Relaxed structures: In0.0625Al0.9375As0.4375P0.5625/AlAs0.6875P0.3125 on GaAs0.875Sb0.125(001)

Each layer is strained to the substrate's lattice, and an alloy is one quasirandom cell.

Bulk In0.0625Al0.9375As0.4375P0.5625, strained in its (001) plane (15 Al, 7 As, 1 In and 9 P atoms), relaxed in r2SCAN+rVV10:
32
Lattice="8.0723 0 0 0 8.0723 0 0 0 10.8752" pbc="T T T"
Al 4.098 0.039 0.643
Al 8.017 8.065 0.602
Al 4.055 4.006 0.696
Al 8.057 4.048 0.655
P 2.008 4.116 1.924
As 2.009 7.991 1.925
P 6.071 0.015 2.013
P 6.07 4.024 2.012
Al 2.015 6.005 3.347
Al 6.058 6.046 3.317
Al 6.101 2.029 3.361
In 1.974 2.061 3.398
As 4.043 6.029 4.746
As 8.065 6.032 4.749
As 4.142 2.036 4.83
P 7.964 2.038 4.83
Al 8.054 0.033 6.099
Al 4.048 8.055 6.144
Al 4.052 4.048 6.22
Al 8.05 4.001 6.176
As 2.001 0.014 7.506
As 6.067 0.002 7.531
P 2.001 4.021 7.502
P 6.067 4.031 7.521
Al 1.967 6.009 8.847
Al 6.104 6.001 8.841
Al 2.014 2.063 8.894
Al 6.057 2.071 8.888
P 4.043 2.043 10.206
P 8.066 2.041 10.208
As 4.053 6.037 10.183
P 8.055 6.034 10.189

Bulk AlAs0.6875P0.3125, strained in its (001) plane (16 Al, 11 As and 5 P atoms), relaxed in r2SCAN+rVV10:
32
Lattice="8.0723 0 0 0 8.0723 0 0 0 10.9837" pbc="T T T"
Al 4.04 4.039 0.614
Al 8.069 4.079 0.648
Al 4.085 8.069 0.638
Al 8.024 8.029 0.672
As 2.026 4.043 2.022
As 6.046 4.043 2.026
As 2.026 8.065 2.018
P 6.046 8.065 2.019
Al 2.018 2.021 3.418
Al 6.054 1.974 3.373
Al 2.024 6.051 3.428
Al 6.048 6.097 3.383
As 4.051 2.02 4.804
As 8.057 2.02 4.805
As 4.051 6.053 4.805
As 8.057 6.053 4.806
Al 8.069 0 6.202
Al 4.085 4.043 6.218
Al 8.022 4.036 6.228
Al 4.039 8.067 6.192
As 2.025 4.044 7.586
P 6.047 4.044 7.59
As 2.025 8.064 7.59
As 6.047 8.065 7.593
Al 6.012 2.061 8.928
Al 2.062 2.015 8.973
Al 6.051 6.013 8.963
Al 2.021 6.057 9.007
P 4.052 2.018 10.301
As 8.058 2.017 10.297
P 4.051 6.054 10.297
P 8.057 6.055 10.294

A superlattice of the two layers (46 Al, 29 As, 2 In and 19 P atoms), relaxed in r2SCAN:
96
Lattice="8.0723 0 0 0 8.0723 0 0 0 32.7972" pbc="T T T"
Al 4.107 0.003 0.676
Al 4.07 4.044 0.678
Al 8.046 4.058 0.657
Al 8.011 8.06 0.654
P 2.014 4.127 1.908
P 6.066 4.031 2.021
As 2.015 7.982 1.95
P 6.067 0.009 2.054
Al 6.06 6.04 3.34
Al 6.096 2.035 3.37
In 1.984 2.071 3.393
Al 2.016 5.996 3.358
As 4.141 2.041 4.836
P 7.969 2.042 4.823
As 4.042 6.024 4.755
As 8.069 6.027 4.758
Al 8.056 0.036 6.093
Al 4.047 8.055 6.141
Al 4.052 4.047 6.224
Al 8.051 3.998 6.175
As 2.001 0.015 7.498
As 6.069 0.003 7.523
P 2.001 4.02 7.495
P 6.069 4.03 7.514
Al 1.968 6.007 8.832
Al 6.105 5.999 8.828
Al 2.015 2.064 8.879
Al 6.058 2.072 8.875
P 4.043 2.047 10.185
P 8.067 2.045 10.187
As 4.052 6.031 10.165
P 8.057 6.029 10.168
Al 8.018 8.065 11.438
Al 4.098 0.04 11.481
Al 8.061 4.047 11.512
Al 4.051 4.003 11.555
P 6.073 0.016 12.835
P 2.007 4.11 12.796
As 2.008 7.992 12.753
P 6.071 4.02 12.861
Al 6.057 6.057 14.136
Al 6.106 2.014 14.192
Al 2.016 6.024 14.185
In 1.962 2.036 14.255
As 4.053 6.059 15.567
As 8.054 6.059 15.57
As 4.151 2.007 15.657
P 7.946 2.009 15.68
Al 8.009 0.015 16.988
Al 8.036 4.015 16.952
Al 4.064 4.051 16.983
Al 4.091 8.053 17.019
As 2.005 0.004 18.347
As 2.005 4.028 18.327
As 6.06 4.048 18.391
P 6.06 8.058 18.375
Al 2.014 2.025 19.749
Al 6.054 1.972 19.717
Al 2.003 6.044 19.736
Al 6.065 6.099 19.733
As 4.046 2.02 21.131
As 8.058 2.02 21.138
As 4.039 6.052 21.112
As 8.066 6.052 21.148
Al 0 0.001 22.529
Al 4.082 4.047 22.532
Al 4.034 8.062 22.506
Al 8.024 4.034 22.554
As 2.026 4.045 23.901
P 6.043 4.046 23.901
As 2.027 8.064 23.907
As 6.044 8.064 23.905
Al 6.011 2.062 25.235
Al 2.064 2.016 25.279
Al 6.05 6.012 25.272
Al 2.022 6.057 25.315
P 4.05 2.02 26.599
As 8.061 2.019 26.597
P 4.05 6.054 26.601
P 8.059 6.055 26.597
Al 4.085 0 27.913
Al 4.034 4.038 27.894
Al 0.005 4.08 27.931
Al 8.025 8.032 27.95
P 6.045 0 29.287
As 2.03 4.045 29.316
As 6.045 4.038 29.286
As 2.029 8.067 29.289
Al 6.056 1.981 30.64
Al 6.04 6.094 30.626
Al 2.02 2.01 30.696
Al 2.037 6.067 30.71
As 8.037 6.062 32.037
As 4.059 2.017 32.076
As 8.055 2.017 32.072
As 4.077 6.063 32.077
